Relaxed point defects in GaAs2Sr4KTe3 (P42/m)

Each is one defect in a periodic cell, named by the atoms that it adds and removes. Nearby atoms may have rearranged, and its site needn't be the most stable one. Unless it was free, the lattice is the bulk crystal's, which may come from another functional.

One Te vacancy (As12Ga6K6Sr24Te17), relaxed in r2SCAN+rVV10:
65
Lattice="10.6547 0 0 0 10.6547 0 0 0 19.7716" pbc="T T T"
Te 5.327 0 0.011
As 9.717 1.739 0.044
Te 3.316 4.285 0.038
Te 7.339 6.369 0.038
As 0.938 8.916 0.044
K 0 5.327 0.135
Ga 0 0 1.634
K 5.327 0 3.295
As 1.686 0.947 3.295
Sr 9.471 2.428 3.295
Te 6.444 3.359 3.295
Sr 3.268 4.092 3.295
Sr 7.387 6.563 3.295
Te 4.211 7.296 3.295
Sr 1.184 8.226 3.295
As 8.969 9.708 3.295
Ga 0 0 4.957
As 9.717 1.739 6.546
K 0 5.327 6.456
As 0.938 8.916 6.546
Te 5.327 0 6.579
Sr 6.498 3.116 6.599
Te 3.316 4.285 6.553
Te 7.339 6.369 6.553
Sr 4.157 7.538 6.599
Sr 2.39 1.221 6.652
Sr 8.264 9.434 6.652
Ga 0 0 8.25
Te 0 5.327 9.816
K 5.327 0 9.889
As 1.716 0.947 9.905
Sr 9.418 2.402 9.871
Te 6.361 3.332 9.876
Sr 3.122 4.181 9.884
Sr 7.532 6.474 9.884
Te 4.294 7.323 9.876
Sr 1.237 8.253 9.871
As 8.938 9.708 9.905
Ga 0 0 11.531
Te 5.327 0 13.181
Sr 2.41 1.254 13.181
As 9.72 1.684 13.181
Sr 6.464 3.123 13.181
Te 3.325 4.309 13.181
K 0 5.327 13.181
Te 7.33 6.345 13.181
Sr 4.191 7.531 13.181
As 0.935 8.971 13.181
Sr 8.245 9.4 13.181
Ga 0 0 14.831
K 5.327 0 16.474
As 1.716 0.947 16.457
Sr 9.418 2.402 16.491
Te 6.361 3.332 16.486
Sr 3.122 4.181 16.478
Te 0 5.327 16.546
Sr 7.532 6.474 16.478
Te 4.294 7.323 16.486
Sr 1.237 8.253 16.491
As 8.938 9.708 16.457
Ga 0 0 18.112
Sr 2.39 1.221 19.71
Sr 8.264 9.434 19.71
Sr 6.498 3.116 19.763
Sr 4.157 7.538 19.763
